Relaxed crystal structures

TeS4O14 (P21/c), relaxed in r2SCAN+rVV10:
{"group": "P2_1/c", "cell": {"a": 10.57, "b": 8.034, "c": 14.201, "beta": 124.23}, "sites": [["Te", "4e", 0.2514, 0.0345, 0.2443], ["S", "4e", -0.0062, 0.1798, 0.6617], ["S", "4e", 0.058, 0.2382, -0.0017], ["S", "4e", 0.4076, 0.2498, 0.4869], ["S", "4e", 0.4676, 0.7233, 0.6481], ["O", "4e", 0.0404, 0.6852, 0.6177], ["O", "4e", 0.0644, 0.7327, 0.9662], ["O", "4e", 0.078, 0.1561, 0.2286], ["O", "4e", 0.0981, 0.046, 0.7002], ["O", "4e", 0.1445, 0.6716, 0.8435], ["O", "4e", 0.147, 0.0896, 0.0724], ["O", "4e", 0.1474, 0.1167, 0.5239], ["O", "4e", 0.2833, 0.1388, 0.947], ["O", "4e", 0.3629, 0.0884, 0.4208], ["O", "4e", 0.3625, 0.2405, 0.2522], ["O", "4e", 0.3808, 0.6282, 0.1145], ["O", "4e", 0.4217, 0.5782, 0.6798], ["O", "4e", 0.4876, 0.7195, 0.8943], ["O", "4e", 0.484, 0.6571, 0.5504]]}

NbTeOF7 (Cm), relaxed in r2SCAN+rVV10:
{"group": "Cm", "cell": {"a": 9.66, "b": 8.083, "c": 3.97, "beta": 90.37}, "sites": [["Nb", "2a", 0, 0, 0.055], ["O", "2a", 0.0076, 0, 0.4979], ["Te", "2a", 0.4251, 0, 0.1631], ["F", "2a", 0.2067, 0, -0.0185], ["F", "2a", 0.8095, 0, -0.0135], ["F", "4b", 0.0221, 0.2381, -0.0078], ["F", "2a", 0.5761, 0, 0.4631], ["F", "4b", 0.3451, 0.1591, 0.4444]]}

NbTeCl3OF4 (Cm), relaxed in r2SCAN+rVV10:
{"group": "Cm", "cell": {"a": 10.813, "b": 8.281, "c": 4.09, "beta": 91.34}, "sites": [["Nb", "2a", 0, 0, 0.06], ["O", "2a", 0.005, 0, 0.489], ["Te", "2a", 0.3931, 0, 0.1852], ["F", "2a", 0.1797, 0, -0.016], ["F", "2a", 0.8281, 0, -0.0332], ["F", "4b", 0.0064, 0.2331, -0.0021], ["Cl", "2a", 0.5756, 0, 0.4982], ["Cl", "4b", 0.3019, 0.2048, 0.48]]}

VTeOF7 (Cm), relaxed in r2SCAN+rVV10:
{"group": "Cm", "cell": {"a": 9.318, "b": 7.78, "c": 4.078, "beta": 90.63}, "sites": [["V", "2a", 0, 0, 0.07], ["O", "2a", 0.0057, 0, 0.4542], ["Te", "2a", 0.4202, 0, 0.155], ["F", "2a", 0.1971, 0, -0.0384], ["F", "2a", 0.8186, 0, -0.0261], ["F", "4b", 0.0178, 0.2288, -0.0218], ["F", "2a", 0.5766, 0, 0.4496], ["F", "4b", 0.3364, 0.1647, 0.4265]]}

MoTeCl3O2F3 (Cm), relaxed in r2SCAN+rVV10:
{"group": "Cm", "cell": {"a": 10.595, "b": 8.59, "c": 4.041, "beta": 92.34}, "sites": [["Mo", "2a", 0, 0, 0.07], ["O", "2a", 0.0175, 0, 0.4961], ["Te", "2a", 0.3924, 0, 0.185], ["F", "2a", 0.1996, 0, -0.0048], ["O", "2a", 0.8431, 0, -0.008], ["F", "4b", 0.03, 0.2137, -0.0067], ["Cl", "2a", 0.5831, 0, 0.5141], ["Cl", "4b", 0.3123, 0.2049, 0.4845]]}

MoTeCl2O2F4 (Cm), relaxed in r2SCAN+rVV10:
{"group": "Cm", "cell": {"a": 10.702, "b": 8.254, "c": 4.03, "beta": 91.72}, "sites": [["Mo", "2a", 0, 0, 0.07], ["O", "2a", 0.0177, 0, 0.497], ["Te", "2a", 0.3852, 0, 0.1896], ["F", "2a", 0.1974, 0, -0.0055], ["O", "2a", 0.8451, 0, -0.0039], ["F", "4b", 0.0285, 0.2237, -0.005], ["F", "2a", 0.5255, 0, 0.4947], ["Cl", "4b", 0.304, 0.2129, 0.4863]]}

MoTeO2F6 (Cm), relaxed in r2SCAN+rVV10:
{"group": "Cm", "cell": {"a": 9.395, "b": 8.138, "c": 3.947, "beta": 91.03}, "sites": [["Mo", "2a", 0, 0, 0.07], ["O", "2a", 0.0227, 0, 0.5049], ["Te", "2a", 0.4365, 0, 0.1714], ["F", "2a", 0.2271, 0, -0.0112], ["O", "2a", 0.8238, 0, 0.0125], ["F", "4b", 0.0381, 0.2267, -0.0099], ["F", "2a", 0.5902, 0, 0.4903], ["F", "4b", 0.3584, 0.1617, 0.4492]]}

NbVTe2Cl6O2F8 (Cm), relaxed in r2SCAN+rVV10:
{"group": "Cm", "cell": {"a": 10.634, "b": 8.148, "c": 8.4, "beta": 91.84}, "sites": [["Nb", "2a", -0.0006, 0, 0.0371], ["V", "2a", 0.0001, 0, 0.537], ["O", "2a", 0.004, 0, 0.2413], ["O", "2a", 0.0051, 0, 0.7263], ["Te", "2a", 0.3958, 0, 0.0964], ["Te", "2a", 0.3822, 0, 0.5918], ["F", "2a", 0.1787, 0, -0.0132], ["F", "2a", 0.8263, 0, -0.0231], ["F", "4b", 0.0059, 0.2368, -0.0011], ["F", "2a", 0.1725, 0, 0.4941], ["F", "2a", 0.838, 0, 0.4887], ["F", "4b", 0.0067, 0.2184, 0.4982], ["Cl", "2a", 0.5774, 0, 0.2574], ["Cl", "4b", 0.3002, 0.206, 0.2392], ["Cl", "2a", 0.5706, 0, 0.742], ["Cl", "4b", 0.2963, 0.2096, 0.7368]]}

VTeCl3OF4 (Cm), relaxed in r2SCAN+rVV10:
{"group": "Cm", "cell": {"a": 10.572, "b": 7.89, "c": 4.37, "beta": 92.6}, "sites": [["V", "2a", 0, 0, 0.08], ["O", "2a", 0.0051, 0, 0.4392], ["Te", "2a", 0.3866, 0, 0.1942], ["F", "2a", 0.1672, 0, -0.0227], ["F", "2a", 0.8383, 0, -0.0366], ["F", "4b", 0.0034, 0.2274, 0.0001], ["Cl", "2a", 0.571, 0, 0.5024], ["Cl", "4b", 0.2944, 0.212, 0.4708]]}

NbVTe2Cl6O2F8 (Pm), relaxed in r2SCAN+rVV10:
{"group": "Pm", "cell": {"a": 10.673, "b": 8.137, "c": 4.18, "beta": 91.71}, "sites": [["Nb", "1a", -0.0024, 0, 0.0647], ["O", "1a", 0.0031, 0, 0.4823], ["Te", "1a", 0.3934, 0, 0.1923], ["F", "1a", 0.1791, 0, -0.0162], ["F", "1a", 0.824, 0, -0.0361], ["F", "2c", 0.0028, 0.2365, -0.0038], ["Cl", "1a", 0.5768, 0, 0.5052], ["Cl", "2c", 0.3023, 0.2083, 0.4795], ["V", "1b", 0.5024, 0.5, 0.0804], ["O", "1b", 0.5061, 0.5, 0.4566], ["Te", "1b", 0.8859, 0.5, 0.1856], ["F", "1b", 0.6704, 0.5, -0.0192], ["F", "1b", 0.3417, 0.5, -0.0301], ["F", "2c", 0.508, 0.7202, -0.0011], ["Cl", "1b", 0.0711, 0.5, 0.4945], ["Cl", "2c", 0.7947, 0.707, 0.477]]}

VMoTe2Cl6O3F7 (Pm), relaxed in r2SCAN+rVV10:
{"group": "Pm", "cell": {"a": 10.454, "b": 8.289, "c": 4.189, "beta": 92.62}, "sites": [["Mo", "1a", -0.0114, 0, 0.0755], ["O", "1a", 0.0021, 0, 0.484], ["Te", "1a", 0.3843, 0, 0.1797], ["F", "1a", 0.1824, 0, -0.0224], ["O", "1a", 0.8303, 0, -0.0167], ["F", "2c", 0.0145, 0.2241, 0.0002], ["Cl", "1a", 0.5744, 0, 0.5035], ["Cl", "2c", 0.2992, 0.208, 0.4684], ["V", "1b", 0.5001, 0.5, 0.0762], ["O", "1b", 0.5052, 0.5, 0.452], ["Te", "1b", 0.8832, 0.5, 0.1974], ["F", "1b", 0.6776, 0.5, -0.0118], ["F", "1b", 0.336, 0.5, -0.035], ["F", "2c", 0.5107, 0.7123, -0.0117], ["Cl", "1b", 0.0736, 0.5, 0.5141], ["Cl", "2c", 0.7955, 0.7068, 0.4838]]}

TiTeCl3F5 (Cm), relaxed in r2SCAN+D3:
{"group": "Cm", "cell": {"a": 10.718, "b": 8.101, "c": 4.167, "beta": 92.66}, "sites": [["Ti", "2a", 0, 0, 0.045], ["F", "2a", 0.0053, 0, 0.4833], ["Te", "2a", 0.3892, 0, 0.1849], ["F", "2a", 0.1717, 0, -0.0258], ["F", "2a", 0.8367, 0, -0.0594], ["F", "4b", 0.0051, 0.2279, 0.0107], ["Cl", "2a", 0.5725, 0, 0.5052], ["Cl", "4b", 0.2983, 0.2084, 0.4718]]}

NbVTe2Cl6O2F8 (Pm), relaxed in r2SCAN:
{"group": "Pm", "cell": {"a": 10.864, "b": 8.168, "c": 4.299, "beta": 91.87}, "sites": [["Nb", "1a", -0.0013, 0, 0.0693], ["O", "1a", 0.0037, 0, 0.4731], ["Te", "1a", 0.3912, 0, 0.1962], ["F", "1a", 0.1767, 0, -0.0141], ["F", "1a", 0.8285, 0, -0.0361], ["F", "2c", 0.0003, 0.2357, -0.0023], ["Cl", "1a", 0.572, 0, 0.4971], ["Cl", "2c", 0.3027, 0.2073, 0.4752], ["V", "1b", 0.5031, 0.5, 0.0823], ["O", "1b", 0.5064, 0.5, 0.4475], ["Te", "1b", 0.8832, 0.5, 0.1906], ["F", "1b", 0.6679, 0.5, -0.0159], ["F", "1b", 0.3455, 0.5, -0.0301], ["F", "2c", 0.5067, 0.7194, 0.0007], ["Cl", "1b", 0.0653, 0.5, 0.4887], ["Cl", "2c", 0.7947, 0.7062, 0.4737]]}

NbVTe2Cl6O2F8 (Cm), relaxed in r2SCAN+rVV10:
{"group": "Cm", "cell": {"a": 10.557, "b": 7.948, "c": 10.141, "beta": 117.22}, "sites": [["Nb", "2a", 0.0346, 0, 0.0177], ["O", "2a", 0.1279, 0, 0.2052], ["Te", "2a", 0.4585, 0, 0.0968], ["F", "2a", 0.1871, 0, -0.0426], ["F", "2a", 0.838, 0, 0.9881], ["F", "4b", 0.0149, 0.2447, -0.0182], ["Cl", "2a", 0.7034, 0, 0.2395], ["Cl", "4b", 0.4199, 0.2084, 0.2313], ["V", "2a", 0.6912, 0, 0.7365], ["O", "2a", 0.6071, 0, 0.564], ["Te", "2a", 0.2773, 0, 0.6653], ["F", "2a", 0.5479, 0, 0.7901], ["F", "2a", 0.8779, 0, 0.7646], ["F", "4b", 0.7129, 0.2265, 0.7722], ["Cl", "2a", 0.0321, 0, 0.5298], ["Cl", "4b", 0.3118, 0.2086, 0.5296]]}
